Relaxed point defects in Hg7SnP4Br6 (P213)

Each is one defect in a periodic cell, named by the atoms that it adds and removes. Nearby atoms may have rearranged, and its site needn't be the most stable one. Unless it was free, the lattice is the bulk crystal's, which may come from another functional.

One interstitial H atom (Br24HHg28P16Sn4, charge +1), relaxed in r2SCAN+rVV10:
73
Lattice="12.5343 0 0 0 12.5343 0 0 0 12.5343" pbc="T T T"
Hg 9.37 11.636 0.032
Br 9.448 8.466 0.215
P 12.128 5.865 0.388
Hg 0.427 0.437 0.485
Br 9.949 2.377 0.669
P 5.338 7.142 0.845
Hg 3.978 1.176 0.929
Hg 6.261 9.371 0.854
P 7.089 11.654 0.852
Hg 0.92 3.991 1.225
P 1.824 1.828 1.829
Br 5.946 3.035 2.219
Hg 11.307 7.227 2.24
Br 0.674 9.976 2.345
Br 8.622 5.548 2.477
Sn 3.242 9.27 2.974
Br 2.23 5.923 3.064
Hg 5.359 6.213 3.071
Hg 7.098 12.493 3.129
Sn 9.207 2.994 3.229
Br 10.23 12.237 3.176
Br 3.841 11.821 3.701
Br 11.788 3.688 3.86
Hg 1.187 0.946 3.992
Br 6.489 9.323 3.978
P 10.608 8.127 4.369
Hg 11.523 10.273 5.005
Hg 8.447 7.484 5.245
Hg 6.175 3.128 5.345
P 7.106 0.9 5.351
P 5.345 5.41 5.362
Br 2.502 8.643 5.527
Hg 11.945 6.734 5.768
P 0.348 12.119 5.833
Br 2.998 2.291 5.948
Hg 3.022 5.408 6.1
Hg 9.346 0.88 6.25
Br 9.293 4.012 6.518
P 6.605 6.66 6.614
Hg 5.731 12.061 6.725
Br 8.743 10.133 6.942
P 11.626 0.833 7.089
Hg 12.497 3.109 7.07
P 0.822 5.371 7.124
Hg 2.203 11.29 7.177
Hg 5.293 8.563 7.384
P 4.355 10.682 8.106
Hg 7.484 5.315 8.464
Br 0.283 9.432 8.512
Br 5.615 2.596 8.6
Br 10.1 6.975 8.795
Sn 3.235 3.657 9.182
Hg 0.798 6.359 9.333
Br 4.031 6.473 9.309
Hg 11.537 12.45 9.342
Br 8.482 0.277 9.443
Sn 9.455 9.538 9.506
Br 2.297 0.839 9.918
Br 6.898 8.832 10.134
H 0.986 1.953 10.209
Hg 5.083 11.531 10.26
Br 12.285 3.047 10.375
P 8.116 4.399 10.632
Hg 7.235 2.247 11.351
P 0.822 7.119 11.644
P 11.587 11.616 11.616
Hg 10.152 5.196 11.67
Hg 12.511 9.392 11.651
Br 3.758 3.88 11.82
Hg 6.695 5.762 11.991
P 5.854 0.378 12.119
Br 3.181 10.267 12.179
Hg 3.102 7.156 12.478

One interstitial H atom (Br24HHg28P16Sn4, charge -1), loosely relaxed in r2SCAN+rVV10:
73
Lattice="12.5343 0 0 0 12.5343 0 0 0 12.5343" pbc="T T T"
Hg 9.419 11.676 0.008
Br 9.44 8.473 0.068
P 12.17 5.895 0.431
Hg 0.473 0.481 0.519
Br 9.957 2.406 0.684
P 5.396 7.137 0.909
Hg 6.306 9.376 0.887
P 7.143 11.664 0.869
Hg 3.997 1.181 0.951
Hg 0.968 4.021 1.237
P 1.862 1.864 1.883
Hg 11.328 7.363 2.223
Br 5.992 2.987 2.276
Br 0.771 10.115 2.338
Br 8.656 5.579 2.506
H 9.573 9.733 2.802
Br 2.315 5.992 3.013
Sn 3.332 9.283 3.023
Hg 7.138 12.524 3.144
Br 10.375 0.02 3.237
Hg 5.421 6.219 3.153
Sn 9.27 2.994 3.267
P 10.094 8.808 3.731
Br 3.908 11.877 3.704
Br 11.814 3.742 3.879
Hg 1.227 0.926 4.035
Br 6.34 9.287 4.051
Hg 11.559 10.284 4.97
Hg 8.763 7.316 5.35
P 7.189 0.864 5.396
Hg 6.251 3.1 5.43
P 5.404 5.382 5.437
Br 2.496 8.663 5.527
Hg 11.283 6.497 5.937
P 0.42 12.088 5.892
Br 3.084 2.232 5.999
Hg 3.085 5.404 6.245
Hg 9.432 0.844 6.326
P 6.724 6.646 6.613
Br 9.292 3.82 6.723
Hg 5.785 12.013 6.732
Br 8.75 10.061 6.971
P 11.731 0.85 7.138
P 0.803 5.46 7.052
Hg 0.067 3.151 7.16
Hg 2.278 11.28 7.232
Hg 5.358 8.496 7.427
P 4.427 10.631 8.122
Hg 7.429 5.329 8.544
Br 0.258 9.498 8.545
Br 5.577 2.52 8.664
Br 10.141 6.959 9.03
Sn 3.006 3.278 9.266
Hg 0.885 6.247 9.34
Br 4.03 6.518 9.312
Hg 11.706 0.015 9.417
Br 8.536 0.254 9.516
Sn 9.492 9.562 9.565
Br 2.421 0.69 10
Br 6.918 8.818 10.142
Br 12.286 3.195 10.318
Hg 5.093 11.55 10.267
P 8.15 4.397 10.675
Hg 7.209 2.267 11.354
Hg 10.301 5.076 11.611
P 0.887 7.095 11.648
Hg 0.06 9.385 11.645
P 11.666 11.628 11.654
Br 3.762 3.871 11.841
P 5.878 0.372 12.144
Hg 6.791 5.777 12.071
Br 3.268 10.229 12.194
Hg 3.163 7.126 12.506

One interstitial H atom (Br24HHg28P16Sn4, atomic moments summing to 0.6 μB), loosely relaxed in r2SCAN+rVV10:
73
Lattice="12.5343 0 0 0 12.5343 0 0 0 12.5343" pbc="T T T"
Hg 9.428 11.679 0.033
Br 9.482 8.504 0.166
P 12.191 5.868 0.381
Hg 0.493 0.482 0.512
Br 9.992 2.398 0.686
P 5.4 7.15 0.883
Hg 6.312 9.387 0.876
P 7.148 11.672 0.877
Hg 4.016 1.19 0.954
Hg 0.997 4.011 1.209
P 1.88 1.861 1.877
Hg 11.381 7.246 2.226
Br 6.008 3.02 2.265
Br 0.734 10.062 2.36
Br 8.666 5.581 2.53
Br 2.293 6.023 3
Sn 3.285 9.279 3.003
Hg 5.416 6.225 3.118
H 9.557 9.467 3.078
Hg 7.138 12.532 3.15
Sn 9.27 2.984 3.244
Br 10.34 12.425 3.247
Br 3.92 11.848 3.719
Br 11.818 3.742 3.855
P 10.295 8.61 3.917
Hg 1.244 0.943 4.031
Br 6.463 9.282 4.041
Hg 11.638 10.271 5.065
Hg 8.565 7.463 5.262
P 7.182 0.895 5.392
Hg 6.198 3.109 5.409
P 5.376 5.401 5.406
Br 2.497 8.676 5.531
P 0.45 12.122 5.903
Br 3.066 2.309 5.965
Hg 11.171 6.323 6.027
Hg 3.034 5.487 6.152
Hg 9.432 0.857 6.299
Br 9.305 3.904 6.646
P 6.686 6.634 6.632
Hg 5.805 12.04 6.751
Br 8.788 10.108 6.957
P 11.721 0.851 7.138
P 0.776 5.45 7.053
Hg 0.051 3.137 7.151
Hg 2.291 11.297 7.258
Hg 5.358 8.514 7.446
P 4.443 10.651 8.132
Hg 7.436 5.306 8.54
Br 0.252 9.505 8.528
Br 5.573 2.544 8.65
Br 10.111 6.991 8.981
Br 3.985 6.524 9.246
Sn 3.008 3.296 9.254
Hg 0.849 6.312 9.317
Hg 11.702 0.029 9.423
Br 8.528 0.255 9.491
Sn 9.479 9.606 9.571
Br 2.421 0.711 9.983
Br 6.935 8.801 10.163
Br 12.275 3.219 10.272
Hg 5.089 11.549 10.287
P 8.15 4.389 10.671
Hg 7.217 2.256 11.344
Hg 10.304 5.063 11.582
P 0.891 7.118 11.63
Hg 0.052 9.403 11.642
P 11.665 11.643 11.657
Br 3.763 3.883 11.816
P 5.886 0.376 12.148
Hg 6.796 5.767 12.072
Br 3.243 10.244 12.219
Hg 3.172 7.135 12.474

One interstitial H atom (Br24HHg28P16Sn4, charge +2, atomic moments summing to 0.8 μB), relaxed in r2SCAN+rVV10:
73
Lattice="12.5343 0 0 0 12.5343 0 0 0 12.5343" pbc="T T T"
Hg 9.371 11.624 0.017
Br 9.479 8.443 0.15
P 12.163 5.89 0.35
Hg 0.458 0.445 0.521
Br 10.03 2.44 0.63
P 5.369 7.113 0.821
Hg 6.277 9.345 0.837
Hg 3.968 1.085 0.921
P 7.113 11.62 0.894
Hg 0.967 3.999 1.152
P 1.865 1.851 1.857
Br 6.438 2.875 2.224
Hg 11.38 7.259 2.224
Br 8.715 5.579 2.394
Br 0.595 10.08 2.365
Br 2.23 5.966 3.021
Sn 3.173 9.297 2.974
Sn 9.311 3.082 3.131
Hg 5.345 6.239 3.069
Hg 7.057 12.421 3.195
Br 10.215 0.172 3.349
Br 11.827 3.766 3.783
Br 3.812 11.833 3.75
Hg 1.186 0.965 4.015
Br 6.395 9.252 3.973
P 10.592 8.169 4.332
Hg 11.525 10.277 5.077
Hg 8.442 7.489 5.23
P 5.31 5.376 5.337
P 7.025 0.832 5.421
Hg 6.111 3.073 5.379
Br 2.423 8.669 5.536
Hg 11.938 6.782 5.744
P 0.31 12.161 5.867
Br 9.099 4.014 6.018
Br 2.926 2.281 6.062
Hg 3.002 5.424 6.104
Hg 9.269 0.843 6.327
P 6.582 6.64 6.574
Hg 5.646 12 6.791
Br 8.708 10.119 6.913
P 11.575 0.863 7.131
Hg 12.505 3.115 7.086
P 0.794 5.392 7.102
Hg 2.153 11.294 7.221
Hg 5.254 8.528 7.383
P 4.28 10.614 8.176
Hg 7.404 5.334 8.469
Br 0.177 9.444 8.487
Br 5.621 2.546 8.631
Br 10.081 6.9 8.685
Sn 3.249 3.607 9.247
Hg 0.807 6.376 9.309
Br 4.065 6.401 9.298
Hg 11.538 12.474 9.381
Br 8.472 0.181 9.513
Sn 9.463 9.476 9.465
Br 2.304 0.804 10.019
Br 6.894 8.775 10.1
H 1.013 1.948 10.248
Hg 5.093 11.491 10.296
Br 12.32 3.064 10.375
P 8.15 4.376 10.584
Hg 7.244 2.24 11.35
Hg 10.17 5.262 11.617
P 0.86 7.148 11.613
Hg 12.528 9.411 11.648
P 11.606 11.634 11.649
Br 3.859 3.856 11.892
Hg 6.72 5.74 11.949
P 5.89 0.353 12.148
Br 3.198 10.311 12.301
Hg 3.129 7.15 12.469

One interstitial H atom (Br24HHg28P16Sn4, charge +3), loosely relaxed in r2SCAN+rVV10:
73
Lattice="12.5343 0 0 0 12.5343 0 0 0 12.5343" pbc="T T T"
Br 9.504 8.477 0.109
P 12.209 5.931 0.32
Hg 0.516 0.573 0.436
Br 10.129 2.409 0.604
P 5.4 7.089 0.81
Hg 6.36 9.303 0.837
P 7.2 11.582 0.918
Hg 4.028 1.048 1.018
Hg 1 4.066 1.225
P 1.901 1.891 1.883
Hg 11.325 7.301 2.17
Br 6.084 2.984 2.255
Br 0.545 10.181 2.329
Br 8.703 5.578 2.429
H 11.695 11.21 2.69
Br 2.258 6.16 2.936
Hg 5.39 6.141 3.03
Br 10.427 12.204 3.101
Sn 9.276 3.059 3.16
Sn 3.457 9.397 3.172
Hg 7.089 12.475 3.172
Br 11.865 3.749 3.822
Br 3.869 12.002 3.927
Hg 1.078 0.919 3.957
Br 6.202 9.253 4.085
P 10.509 8.261 4.273
P 5.308 5.344 5.324
Hg 8.463 7.404 5.299
Hg 11.55 10.209 5.347
P 7.108 0.849 5.406
Hg 6.227 3.099 5.356
Hg 11.877 6.826 5.607
Br 2.456 8.708 5.6
P 0.366 12.192 5.933
Hg 2.971 5.455 6.043
Hg 9.33 0.879 6.327
Br 9.205 4.032 6.349
P 6.569 6.569 6.619
Hg 5.775 11.981 6.807
Br 2.804 2.337 6.922
Br 8.723 10.114 6.907
Hg 12.354 3.282 7.033
P 0.739 5.522 6.995
P 11.613 0.956 7.123
Hg 2.258 11.35 7.264
Hg 5.314 8.522 7.355
P 4.385 10.602 8.188
Hg 7.478 5.247 8.486
Br 0.107 9.583 8.453
Br 10.086 6.93 8.71
Br 5.656 2.319 8.813
Br 3.909 5.573 9.046
Hg 0.785 6.461 9.237
Hg 11.597 0.046 9.363
Br 8.505 0.209 9.459
Sn 3.236 3.027 9.484
Sn 9.433 9.47 9.51
Br 6.864 8.648 10.102
Br 2.559 0.598 10.184
Br 0.69 3.469 10.176
Hg 5.21 11.459 10.32
P 8.206 4.324 10.624
Hg 7.322 2.2 11.47
Hg 10.263 5.191 11.586
P 0.894 7.208 11.568
Hg 0.048 9.48 11.612
P 11.67 11.714 11.603
Br 3.953 3.692 11.905
Hg 6.8 5.723 11.973
P 5.944 0.302 12.209
Br 3.27 10.276 12.358
Hg 3.14 7.211 12.498
Hg 9.439 11.656 12.518

Se in place of one Br atom (Br23Hg28P16SeSn4, charge -1), relaxed in r2SCAN+rVV10:
72
Lattice="12.5343 0 0 0 12.5343 0 0 0 12.5343" pbc="T T T"
Hg 9.403 11.659 0.034
Br 9.48 8.505 0.255
P 12.175 5.906 0.421
Hg 0.464 0.417 0.578
Br 9.984 2.412 0.712
P 5.377 7.17 0.902
Hg 6.269 9.412 0.925
P 7.121 11.686 0.876
Hg 4.002 1.19 0.957
Hg 0.945 3.996 1.182
P 1.862 1.863 1.865
Hg 11.554 7.422 2.249
Br 5.967 3.044 2.267
Se 0.533 9.949 2.294
Br 8.65 5.602 2.525
Sn 2.998 9.229 2.856
Br 2.287 5.891 3.087
Hg 5.381 6.298 3.152
Br 10.233 12.346 3.246
Hg 7.117 12.523 3.157
Sn 9.241 3.059 3.268
Br 3.86 11.774 3.643
Br 11.813 3.743 3.877
Br 6.635 9.33 3.982
Hg 1.286 1.008 4.051
P 10.668 8.171 4.393
Hg 11.712 10.318 4.852
Hg 8.54 7.488 5.312
P 7.141 0.905 5.392
Hg 6.222 3.142 5.397
P 5.401 5.432 5.423
Br 2.516 8.652 5.54
Hg 12.046 6.812 5.781
P 0.427 12.165 5.861
Br 3.116 2.288 6
Hg 3.107 5.417 6.238
Hg 9.392 0.841 6.285
Br 9.32 3.989 6.587
P 6.677 6.664 6.667
Hg 5.758 12.052 6.747
Br 8.735 10.151 7.007
P 11.677 0.849 7.122
Hg 12.458 3.158 7.134
P 0.864 5.39 7.141
Hg 2.242 11.292 7.231
Hg 5.334 8.532 7.47
P 4.4 10.664 8.134
Hg 7.476 5.325 8.548
Br 0.254 9.516 8.529
Br 5.577 2.561 8.678
Br 10.147 6.981 8.813
Sn 3 3.28 9.276
Br 4.014 6.551 9.31
Hg 11.679 0.022 9.416
Hg 0.862 6.307 9.374
Br 8.536 0.301 9.518
Sn 9.53 9.538 9.544
Br 2.401 0.719 9.997
Br 6.955 8.802 10.173
Br 12.272 3.242 10.277
Hg 5.086 11.581 10.272
P 8.155 4.422 10.695
Hg 7.235 2.276 11.357
Hg 10.291 5.114 11.623
P 0.873 7.125 11.656
P 11.638 11.641 11.655
Br 3.745 3.898 11.83
Hg 0.06 9.419 11.824
P 5.878 0.4 12.145
Hg 6.788 5.805 12.085
Br 3.225 10.283 12.187
Hg 3.159 7.124 12.48

Se in place of one Br atom (Br23Hg28P16SeSn4, charge +1), loosely relaxed in r2SCAN+rVV10:
72
Lattice="12.5343 0 0 0 12.5343 0 0 0 12.5343" pbc="T T T"
Hg 9.536 11.726 0.191
P 12.196 5.937 0.346
Hg 0.609 0.614 0.642
Br 10.064 2.435 0.681
P 5.434 7.132 0.821
Hg 6.299 9.385 0.892
P 7.204 11.639 0.93
Hg 4.08 1.207 1.024
Hg 1.014 4.078 1.218
P 1.996 1.99 2.015
Br 6.142 3.037 2.212
Hg 11.457 7.229 2.271
Br 8.681 5.67 2.395
Br 0.679 10.076 2.461
Br 2.229 6.131 3.042
Hg 5.388 6.198 3.049
Sn 3.202 9.274 3.088
Sn 9.265 3.089 3.23
Hg 7.111 12.456 3.214
Br 10.264 12.398 3.352
Br 11.841 3.832 3.839
Br 3.847 11.836 3.852
Br 6.503 9.263 3.968
Hg 1.21 1.002 4.104
P 10.625 8.163 4.353
Hg 11.543 10.284 5.13
Hg 8.49 7.354 5.228
P 5.337 5.347 5.327
P 7.106 0.844 5.443
Hg 6.181 3.072 5.389
Hg 12.009 6.791 5.748
Br 2.405 8.677 5.678
P 0.318 12.183 5.958
Br 3.03 2.209 6.161
Hg 3.064 5.384 6.179
Hg 9.368 0.881 6.299
Br 9.249 3.991 6.44
P 6.588 6.597 6.583
Hg 5.696 12.019 6.809
Br 8.632 10.024 6.851
Hg 12.454 3.195 7.134
P 0.851 5.422 7.135
P 11.614 0.922 7.223
Hg 2.229 11.427 7.268
Hg 5.234 8.492 7.365
P 4.33 10.611 8.189
Hg 7.359 5.235 8.482
Br 10.019 6.831 8.599
Br 5.669 2.401 8.693
Se 11.981 9.744 8.67
Sn 3.088 3.245 9.289
Br 4.042 6.507 9.307
Sn 9.538 9.366 9.264
Hg 0.888 6.29 9.389
Hg 11.7 0.039 9.507
Br 8.575 11.959 9.734
Br 7.067 8.646 9.894
Br 2.427 0.693 10.063
Br 12.443 3.347 10.293
Hg 5.049 11.545 10.322
P 8.184 4.339 10.609
Hg 7.22 2.269 11.447
Hg 10.322 5.057 11.55
P 0.916 7.209 11.635
Hg 0.119 9.527 11.578
P 11.776 11.79 11.811
Br 3.852 3.846 11.856
Hg 6.809 5.735 11.993
Br 9.72 8.576 11.984
P 5.932 0.337 12.191
Hg 3.2 7.137 12.443
Br 3.312 10.28 12.4

Se in place of one Br atom (Br23Hg28P16SeSn4, charge +3), relaxed in r2SCAN+rVV10:
72
Lattice="12.5343 0 0 0 12.5343 0 0 0 12.5343" pbc="T T T"
Hg 9.529 11.653 0.106
P 12.295 6.005 0.313
Br 10.291 2.464 0.558
Br 3.522 10.185 0.577
Hg 0.557 0.537 0.655
P 5.571 6.942 0.702
Hg 6.478 9.196 0.802
P 7.264 11.51 0.967
Hg 4.082 1.077 1.077
Hg 0.988 4.047 1.143
P 1.972 1.971 1.979
Hg 11.432 7.456 2.148
Br 6.242 2.877 2.244
Br 8.743 5.644 2.316
Se 0.524 10.219 2.473
Br 2.369 6.828 2.778
Hg 5.474 6.019 2.945
Sn 9.383 3.096 3.132
Sn 2.84 9.545 3.207
Hg 7.172 12.445 3.209
Br 10.296 12.511 3.269
Br 11.972 3.929 3.823
Br 5.399 9.046 3.86
Hg 1.049 1.046 4.048
Br 3.725 11.978 3.999
P 10.433 8.359 4.211
Hg 11.576 10.41 4.97
Hg 8.438 7.39 5.247
P 5.264 5.3 5.277
Hg 6.186 3.052 5.387
P 7.056 0.8 5.454
Hg 11.819 6.969 5.592
Br 2.262 8.786 5.699
P 0.318 12.283 5.983
Hg 2.942 5.468 6.056
Br 9.157 4.045 6.22
Hg 9.294 0.839 6.363
P 6.524 6.558 6.566
Br 8.428 10.061 6.836
Hg 5.701 11.943 6.846
Br 2.768 2.356 6.986
Hg 12.259 3.355 7.042
P 0.68 5.596 6.954
P 11.559 1.007 7.218
Hg 2.185 11.403 7.334
Hg 5.297 8.512 7.392
P 4.31 10.573 8.257
Hg 7.517 5.229 8.424
Br 0.018 9.676 8.53
Br 10.076 6.912 8.607
Br 5.67 2.246 8.844
Br 3.934 5.552 9.024
Hg 0.781 6.542 9.193
Sn 9.384 9.479 9.409
Br 8.482 0.045 9.536
Hg 11.646 0.087 9.472
Sn 3.259 3.004 9.525
Br 6.81 8.588 10.11
Br 0.728 3.497 10.197
Br 2.571 0.575 10.29
Hg 5.286 11.487 10.317
P 8.376 4.209 10.499
Hg 7.408 2.137 11.452
P 1.01 7.241 11.53
Hg 10.371 5.18 11.552
Hg 0.112 9.494 11.717
P 11.756 11.739 11.722
Br 4.049 3.686 11.923
Hg 6.982 5.601 11.872
P 5.995 0.258 12.27
Hg 3.305 7.101 12.366
Br 9.653 8.47 12.438

Se in place of one Br atom (Br23Hg28P16SeSn4, charge -3), relaxed in r2SCAN+rVV10:
72
Lattice="12.5343 0 0 0 12.5343 0 0 0 12.5343" pbc="T T T"
Hg 9.378 11.658 0.007
Br 9.465 8.475 0.271
P 12.143 5.865 0.393
Hg 0.475 0.351 0.628
Br 9.954 2.362 0.733
P 5.358 7.172 0.769
Hg 6.25 9.406 0.795
P 7.12 11.663 0.879
Hg 4.045 1.18 0.987
Hg 0.938 3.958 1.139
P 1.886 1.842 1.864
Br 6.06 3.032 2.211
Hg 11.529 7.322 2.274
Se 0.546 9.967 2.252
Br 8.663 5.586 2.521
Sn 3.004 9.246 2.797
Br 2.234 5.949 2.998
Hg 5.352 6.419 3.071
Br 10.303 12.328 3.233
Hg 7.163 12.404 3.211
Sn 9.172 3.041 3.282
Br 3.881 11.78 3.615
Br 11.839 3.661 3.754
Br 6.728 9.462 3.901
Hg 1.306 1.028 4.071
P 10.667 8.141 4.396
Hg 11.771 10.265 4.854
P 5.411 5.524 5.301
Hg 8.474 7.504 5.26
P 7.189 0.984 5.359
Br 2.435 8.727 5.469
Hg 11.991 6.728 5.793
P 0.452 12.146 5.861
Br 3.177 2.286 6.026
Hg 6.395 3.252 6.008
Hg 3.159 5.551 6.187
Hg 9.414 0.76 6.27
Br 9.756 4.181 6.489
P 6.649 6.7 6.647
Hg 5.849 12.092 6.726
Br 8.88 10.157 6.994
P 11.699 0.819 7.122
Hg 12.43 3.161 7.133
P 0.922 5.372 7.111
Hg 2.315 11.365 7.214
Hg 5.341 8.6 7.318
P 4.456 10.711 8.112
Hg 7.299 4.63 8.209
Br 0.327 9.486 8.532
Br 10.081 6.968 8.85
Br 5.28 2.083 9.022
Sn 2.841 3.168 9.288
Hg 0.827 6.34 9.323
Br 4.014 6.558 9.318
Hg 11.68 12.514 9.41
Br 8.533 0.328 9.527
Sn 9.59 9.517 9.551
Br 2.177 0.627 10.05
Br 6.985 8.885 10.124
Br 12.175 3.233 10.251
Hg 5.137 11.633 10.257
P 8.126 4.405 10.578
Hg 7.262 2.358 11.541
Hg 10.191 5.128 11.641
P 0.815 7.11 11.629
P 11.622 11.63 11.667
Br 3.601 3.904 11.838
Hg 6.733 5.832 11.884
Hg 0.014 9.398 11.868
P 5.918 0.407 12.17
Br 3.206 10.286 12.157
Hg 3.13 7.127 12.373

Se in place of one Br atom (Br23Hg28P16SeSn4, atomic moments summing to 0.7 μB), relaxed in r2SCAN+rVV10:
72
Lattice="12.5343 0 0 0 12.5343 0 0 0 12.5343" pbc="T T T"
Hg 9.43 11.666 0.053
Br 9.516 8.521 0.23
P 12.186 5.939 0.395
Hg 0.499 0.474 0.544
Br 10.045 2.429 0.725
P 5.429 7.134 0.862
Hg 6.329 9.376 0.913
P 7.148 11.668 0.892
Hg 4.025 1.221 0.959
Hg 0.949 4.021 1.15
P 1.883 1.903 1.873
Hg 11.481 7.404 2.237
Br 6.03 3.006 2.274
Se 0.454 10.03 2.311
Br 8.672 5.596 2.527
Br 2.274 6.245 2.95
Sn 2.81 9.342 2.946
Hg 5.422 6.262 3.117
Br 10.254 12.282 3.227
Hg 7.152 12.51 3.172
Sn 9.29 3.066 3.279
Br 3.827 11.73 3.662
Br 11.881 3.782 3.873
Hg 1.223 1.024 4.037
Br 6.432 9.229 3.991
P 10.641 8.173 4.395
Hg 11.659 10.297 4.997
Hg 8.506 7.477 5.294
P 7.141 0.885 5.409
Hg 6.2 3.112 5.4
P 5.393 5.408 5.398
Br 2.516 8.705 5.531
Hg 12.005 6.779 5.766
P 0.419 12.179 5.883
Br 3.125 2.272 5.96
Hg 3.109 5.392 6.239
Hg 9.384 0.857 6.309
Br 9.363 4.008 6.552
P 6.661 6.64 6.657
Hg 5.785 12.027 6.793
Br 8.729 10.141 6.966
P 11.668 0.866 7.137
P 0.861 5.395 7.129
Hg 12.451 3.17 7.151
Hg 2.262 11.36 7.264
Hg 5.34 8.516 7.489
P 4.402 10.647 8.17
Hg 7.497 5.285 8.513
Br 0.296 9.507 8.513
Br 5.573 2.509 8.688
Br 10.148 6.987 8.775
Sn 2.998 3.243 9.278
Br 4.015 6.495 9.269
Hg 11.673 0.04 9.424
Hg 0.862 6.339 9.351
Br 8.523 0.259 9.489
Sn 9.533 9.545 9.514
Br 2.408 0.667 10.024
Br 6.975 8.784 10.148
Br 12.325 3.227 10.303
Hg 5.115 11.569 10.297
P 8.201 4.379 10.654
Hg 7.273 2.243 11.342
Hg 10.327 5.107 11.58
P 0.905 7.151 11.635
Hg 0.064 9.434 11.745
P 11.66 11.666 11.659
Br 3.759 3.871 11.824
Hg 6.831 5.764 12.038
P 5.902 0.389 12.166
Hg 3.209 7.111 12.431
Br 3.318 10.274 12.45

Se in place of one Br atom (Br23Hg28P16SeSn4, charge +2, atomic moments summing to 0.8 μB), loosely relaxed in r2SCAN+rVV10:
72
Lattice="12.5343 0 0 0 12.5343 0 0 0 12.5343" pbc="T T T"
Hg 9.539 11.711 0.178
P 12.22 5.966 0.319
Hg 0.654 0.619 0.637
Br 10.148 2.49 0.633
P 5.457 7.109 0.814
Hg 6.323 9.361 0.892
Hg 4.097 1.168 1.02
P 7.227 11.613 0.971
Hg 1.053 4.083 1.148
P 2.034 2.008 2.019
Br 6.546 2.883 2.261
Br 8.748 5.681 2.333
Hg 11.502 7.268 2.261
Br 0.614 10.148 2.477
Br 2.222 6.157 3.014
Sn 9.384 3.168 3.12
Hg 5.37 6.207 3.055
Sn 3.153 9.314 3.099
Hg 7.078 12.401 3.273
Br 10.241 0.29 3.446
Br 11.885 3.88 3.774
Br 3.82 11.861 3.905
Br 6.407 9.219 3.975
Hg 1.214 1.015 4.105
P 10.596 8.195 4.33
Hg 8.464 7.372 5.219
Hg 11.528 10.286 5.183
P 5.297 5.308 5.313
Hg 6.108 3.013 5.435
P 7.028 0.775 5.516
Hg 11.98 6.828 5.744
Br 2.329 8.694 5.695
Br 9.095 3.995 5.962
P 0.276 12.219 5.968
Hg 3.031 5.396 6.171
Br 2.934 2.211 6.265
Hg 9.294 0.856 6.374
P 6.554 6.579 6.555
Br 8.59 10.012 6.843
Hg 5.619 11.951 6.878
P 0.818 5.442 7.123
P 11.566 0.946 7.249
Hg 12.463 3.197 7.158
Hg 2.168 11.41 7.299
Hg 5.179 8.459 7.37
P 4.245 10.548 8.256
Hg 7.291 5.257 8.489
Br 10.011 6.785 8.534
Br 5.67 2.372 8.709
Se 11.953 9.734 8.661
Sn 9.521 9.335 9.247
Br 4.077 6.406 9.3
Sn 3.101 3.238 9.356
Hg 0.892 6.314 9.372
Hg 11.689 0.044 9.519
Br 8.561 11.909 9.757
Br 7.06 8.595 9.868
Br 2.441 0.679 10.138
Br 12.472 3.355 10.302
Hg 5.027 11.511 10.364
P 8.203 4.326 10.57
Hg 7.235 2.249 11.409
Hg 10.331 5.12 11.505
P 0.947 7.238 11.614
Hg 0.123 9.542 11.587
P 11.787 11.804 11.821
Br 3.946 3.835 11.935
Br 9.728 8.569 11.948
Hg 6.814 5.709 11.967
P 5.971 0.315 12.21
Hg 3.216 7.148 12.454
Br 3.326 10.308 12.507

Tl in place of one Hg atom (Br24Hg27P16Sn4Tl, charge +1), loosely relaxed in r2SCAN+rVV10:
72
Lattice="12.5343 0 0 0 12.5343 0 0 0 12.5343" pbc="T T T"
Hg 9.42 11.662 0.057
Br 9.503 8.499 0.253
P 12.106 5.959 0.363
Hg 0.498 0.467 0.511
Br 10.074 2.417 0.691
P 5.407 7.144 0.867
Hg 6.329 9.377 0.88
P 7.141 11.668 0.881
Hg 4.065 1.218 0.959
Tl 1.002 4.05 1.261
P 1.901 1.803 1.91
Br 6.012 3.05 2.237
Hg 11.288 7.294 2.253
Br 0.699 10.013 2.388
Br 8.655 5.574 2.494
Br 2.256 5.875 2.989
Sn 3.271 9.29 2.985
Hg 5.418 6.226 3.102
Sn 9.252 3.014 3.23
Br 10.274 12.276 3.221
Hg 7.151 12.491 3.169
Br 3.874 11.835 3.717
Br 11.862 3.755 3.797
Br 6.53 9.322 3.995
Hg 1.218 0.961 4.084
P 10.65 8.154 4.414
Hg 11.545 10.307 5.066
Hg 8.496 7.487 5.295
P 7.14 0.889 5.397
Hg 6.211 3.115 5.393
P 5.387 5.401 5.39
Br 2.523 8.628 5.529
Hg 12.024 6.766 5.782
P 0.379 12.14 5.917
Br 3.043 2.267 6.004
Hg 3.112 5.397 6.24
Hg 9.373 0.886 6.315
Br 9.357 4.034 6.471
P 6.646 6.648 6.642
Hg 5.767 12.039 6.77
Br 8.782 10.147 6.965
P 11.656 0.877 7.15
Hg 12.485 3.16 7.144
P 0.873 5.391 7.15
Hg 2.238 11.302 7.262
Hg 5.301 8.503 7.482
P 4.396 10.649 8.141
Hg 7.485 5.286 8.484
Br 0.276 9.476 8.538
Br 5.531 2.533 8.708
Br 10.137 6.972 8.775
Sn 2.963 3.252 9.265
Br 4.009 6.521 9.341
Hg 11.646 0.056 9.431
Hg 0.877 6.34 9.366
Br 8.519 0.263 9.473
Sn 9.524 9.538 9.523
Br 2.387 0.695 10.019
Br 6.972 8.782 10.149
Hg 5.067 11.544 10.29
Br 12.324 3.235 10.351
P 8.141 4.379 10.633
Hg 7.261 2.224 11.3
Hg 10.3 5.04 11.5
Hg 0.059 9.447 11.643
P 0.881 7.156 11.655
P 11.643 11.663 11.658
Br 3.558 3.929 11.908
Hg 6.773 5.765 12.015
P 5.901 0.376 12.136
Br 3.214 10.28 12.252
Hg 3.182 7.187 12.464
